Relaxed point defects in CuLuO2 (R-3m)

Each is one defect in a periodic cell, named by the atoms that it adds and removes. Nearby atoms may have rearranged, and its site needn't be the most stable one. Unless it was free, the lattice is the bulk crystal's, which may come from another functional.

Cu in place of one Lu atom (Cu17Lu15O32, charge -2), loosely relaxed in r2SCAN:
64
Lattice="6.8528 -3.9565 -5.691 0 7.913 -5.691 6.8528 3.9565 5.691" pbc="T T T"
O 6.853 3.936 -9.609
Lu 6.853 -0.003 -8.513
Lu 3.432 5.924 -8.489
Lu 10.275 5.926 -8.488
O 6.854 2 -7.553
O 5.196 4.933 -7.579
O 8.514 4.934 -7.578
Cu 6.852 1.822 -5.753
Cu 5.038 5.046 -5.784
Cu 8.669 5.047 -5.782
Cu 6.852 7.841 -5.698
Cu 3.459 7.912 -5.669
Cu 10.249 7.912 -5.669
O 6.852 1.685 -3.98
O 4.88 5.114 -4.019
O 8.824 5.115 -4.017
O 5.093 -0.979 -3.885
O 8.614 -0.979 -3.886
O 3.42 1.951 -3.879
O 10.287 1.95 -3.879
O 1.675 4.932 -3.892
O 12.03 4.931 -3.893
O 3.437 7.94 -3.855
O 6.853 7.898 -3.887
O 10.268 7.938 -3.855
Lu 6.855 -1.966 -2.953
Lu 5.174 1.022 -2.854
Lu 8.532 1.022 -2.856
Lu 3.471 3.978 -2.936
Lu 10.234 3.977 -2.937
Lu 1.727 6.914 -2.887
Lu 11.979 6.912 -2.886
Lu 6.854 9.861 -2.881
Lu 1.729 0.99 -2.81
Lu 11.978 0.99 -2.809
Lu 5.177 6.843 -2.828
Lu 8.527 6.843 -2.826
O 6.854 -0.054 -1.817
O 3.439 0.001 -1.792
O 10.27 0.002 -1.792
O 1.726 2.978 -1.827
O 5.015 2.961 -1.769
O 8.689 2.961 -1.772
O 11.98 2.978 -1.827
O 3.395 5.918 -1.81
O 10.308 5.916 -1.811
O 6.851 6.023 -1.753
O 5.156 8.906 -1.824
O 8.553 8.905 -1.824
Cu 6.852 3.404 -1.68
Cu 1.781 3.023 -0.012
Cu 4.987 2.984 0.046
Cu 8.72 2.986 0.044
Cu 11.924 3.022 -0.012
Cu 3.403 5.87 -0.002
Cu 6.853 5.909 0.034
Cu 10.301 5.869 -0.002
Cu 5.161 8.917 -0.014
Cu 8.545 8.915 -0.013
Cu 6.852 11.803 -0.028
O 5.117 2.973 1.852
O 8.592 2.973 1.85
O 6.852 5.911 1.854
O 6.854 3.928 3.859

Cu in place of one Lu atom (Cu17Lu15O32, charge -1, atomic moments summing to 1 μB), loosely relaxed in r2SCAN:
64
Lattice="6.8528 -3.9565 -5.691 0 7.913 -5.691 6.8528 3.9565 5.691" pbc="T T T"
O 6.854 3.932 -9.57
Lu 6.854 -0.012 -8.523
Lu 3.43 5.926 -8.521
Lu 10.277 5.926 -8.522
O 6.854 1.973 -7.461
O 5.164 4.942 -7.537
O 8.543 4.942 -7.535
Cu 5.157 4.94 -5.72
Cu 8.543 4.934 -5.717
Cu 3.432 7.9 -5.675
Cu 6.852 7.864 -5.68
Cu 10.274 7.897 -5.674
Cu 6.856 2.123 -5.639
O 5.126 -0.957 -3.874
O 8.581 -0.957 -3.873
O 3.431 1.962 -3.863
O 10.276 1.961 -3.862
O 1.701 4.934 -3.87
O 8.612 4.943 -3.919
O 12.004 4.932 -3.87
O 5.082 4.951 -3.924
O 3.436 7.894 -3.858
O 6.852 7.877 -3.859
O 10.266 7.892 -3.857
O 6.858 2.138 -3.821
Lu 6.853 -1.966 -2.901
Lu 3.476 3.949 -2.851
Lu 1.719 0.98 -2.841
Lu 11.989 0.979 -2.84
Lu 5.172 1.055 -2.804
Lu 8.538 1.054 -2.798
Cu 6.856 3.92 -2.81
Lu 10.23 3.946 -2.849
Lu 5.163 6.832 -2.841
Lu 8.539 6.831 -2.84
Lu 1.718 6.902 -2.837
Lu 11.988 6.901 -2.837
Lu 6.852 9.857 -2.835
O 6.851 5.732 -1.862
O 3.434 0.001 -1.801
O 6.853 -0.014 -1.81
O 10.276 -0.001 -1.799
O 1.714 2.951 -1.813
O 5.122 2.976 -1.779
O 8.594 2.971 -1.772
O 11.994 2.951 -1.813
O 3.419 5.917 -1.8
O 10.286 5.916 -1.802
O 5.141 8.867 -1.811
O 8.564 8.865 -1.812
Cu 1.754 2.974 0.004
Cu 5.146 3.002 0.018
Cu 8.566 2.998 0.024
Cu 11.953 2.974 0.003
Cu 6.85 5.751 -0.038
Cu 3.418 5.892 0.014
Cu 10.288 5.892 0.013
Cu 5.16 8.898 0.004
Cu 8.546 8.898 0.004
Cu 6.853 11.826 -0.001
O 5.14 2.951 1.836
O 8.566 2.95 1.84
O 6.852 5.916 1.789
O 6.854 3.939 3.878

One interstitial Cu atom (Cu33Lu32O64, charge +1), relaxed in r2SCAN:
129
Lattice="-13.7057 0 0 -6.8528 -11.8695 0 -6.8528 -3.9565 11.382" pbc="T T T"
Cu -13.7 -11.859 0.015
Cu -10.283 -11.859 0.015
Cu -11.993 -8.879 0.014
Cu -5.14 -8.894 0.005
Cu -13.683 -5.95 0.013
Cu -17.121 -5.935 0.015
Cu -10.303 -5.95 0.013
Cu -6.863 -5.934 0.015
Cu -15.411 -2.976 0.015
Cu -8.571 -2.977 0.014
Cu -5.138 -2.966 0.042
Cu -10.268 -0.008 0.003
Cu -0.01 -0.007 0.004
O -20.565 -11.873 1.82
O -17.127 -11.873 1.819
O -13.7 -11.883 1.826
O -10.285 -11.884 1.826
O -18.846 -8.899 1.821
O -15.426 -8.908 1.8
O -11.993 -8.864 1.833
O -8.559 -8.908 1.799
O -13.672 -5.955 1.831
O -10.311 -5.954 1.832
O -17.14 -5.924 1.826
O -6.844 -5.923 1.826
O -15.434 -2.965 1.825
O -11.992 -2.959 1.795
O -8.55 -2.966 1.825
O -5.14 -2.968 1.852
Lu -17.133 -9.893 2.844
Lu -13.708 -9.896 2.815
Lu -10.277 -9.897 2.813
Lu -6.853 -9.893 2.844
Lu -15.424 -6.924 2.813
Lu -8.56 -6.924 2.813
Lu -13.708 -3.952 2.81
Lu -10.275 -3.952 2.811
Lu -11.993 -0.99 2.84
Lu -22.271 -12.859 2.86
Lu -15.421 -12.859 2.859
Lu -11.993 -12.86 2.88
Lu -18.846 -6.927 2.858
Lu -11.991 -6.923 2.939
Lu -17.133 -3.958 2.88
Lu -6.853 -3.958 2.881
O -18.846 -10.883 3.875
O -15.414 -10.874 3.876
O -11.993 -10.862 3.879
O -8.573 -10.873 3.875
O -17.122 -7.913 3.875
O -13.755 -7.942 3.885
O -10.228 -7.944 3.885
O -6.863 -7.913 3.875
O -15.401 -4.956 3.875
O -8.584 -4.956 3.876
O -5.14 -4.955 3.895
O -11.993 -4.885 3.883
O -13.7 -1.99 3.873
O -10.285 -1.989 3.874
O -6.86 -1.976 3.895
O -3.421 -1.976 3.895
Cu -23.988 -13.849 5.705
Cu -13.701 -13.849 5.705
Cu -18.845 -10.883 5.69
Cu -11.993 -10.857 5.697
Cu -15.406 -10.841 5.689
Cu -8.581 -10.84 5.689
Cu -13.899 -8.027 5.687
Cu -10.085 -8.03 5.688
Cu -17.089 -7.924 5.688
Cu -6.896 -7.923 5.688
Cu -15.393 -4.96 5.693
Cu -8.592 -4.96 5.694
Cu -18.845 -4.942 5.704
Cu -11.993 -4.702 5.685
Cu -13.673 -2.016 5.687
Cu -10.313 -2.016 5.688
Cu -11.991 -6.909 6.495
O -23.997 -13.855 7.516
O -13.691 -13.856 7.516
O -20.55 -13.85 7.503
O -17.139 -13.85 7.503
O -22.268 -10.875 7.504
O -18.845 -10.883 7.507
O -15.422 -10.875 7.505
O -11.992 -10.848 7.518
O -20.563 -7.92 7.503
O -17.127 -7.922 7.503
O -13.678 -7.898 7.511
O -10.308 -7.897 7.511
O -15.387 -4.964 7.514
O -11.992 -4.981 7.508
O -8.597 -4.964 7.515
O -18.845 -4.93 7.515
Lu -18.844 -14.815 8.547
Lu -20.557 -11.87 8.54
Lu -17.135 -11.871 8.54
Lu -13.706 -11.878 8.521
Lu -10.278 -11.877 8.521
Lu -22.251 -8.914 8.547
Lu -18.846 -8.907 8.538
Lu -15.441 -8.917 8.549
Lu -17.139 -5.933 8.517
Lu -6.845 -5.932 8.517
Lu -15.424 -2.964 8.517
Lu -8.559 -2.964 8.518
Lu -25.698 -14.838 8.584
Lu -11.993 -8.945 8.665
Lu -13.743 -5.915 8.668
Lu -10.242 -5.915 8.669
O -18.845 -6.924 9.549
O -22.273 -12.862 9.553
O -18.846 -12.862 9.576
O -15.418 -12.862 9.553
O -11.992 -12.841 9.569
O -20.559 -9.893 9.575
O -17.134 -9.894 9.576
O -13.731 -9.904 9.582
O -10.253 -9.904 9.582
O -15.444 -6.941 9.581
O -11.992 -6.925 9.605
O -8.54 -6.941 9.581
O -17.114 -3.968 9.567
O -6.869 -3.968 9.568
O -13.703 -3.929 9.582
O -10.281 -3.928 9.582
Cu -22.277 -12.866 11.369
Cu -15.415 -12.866 11.368
Cu -18.846 -6.917 11.365
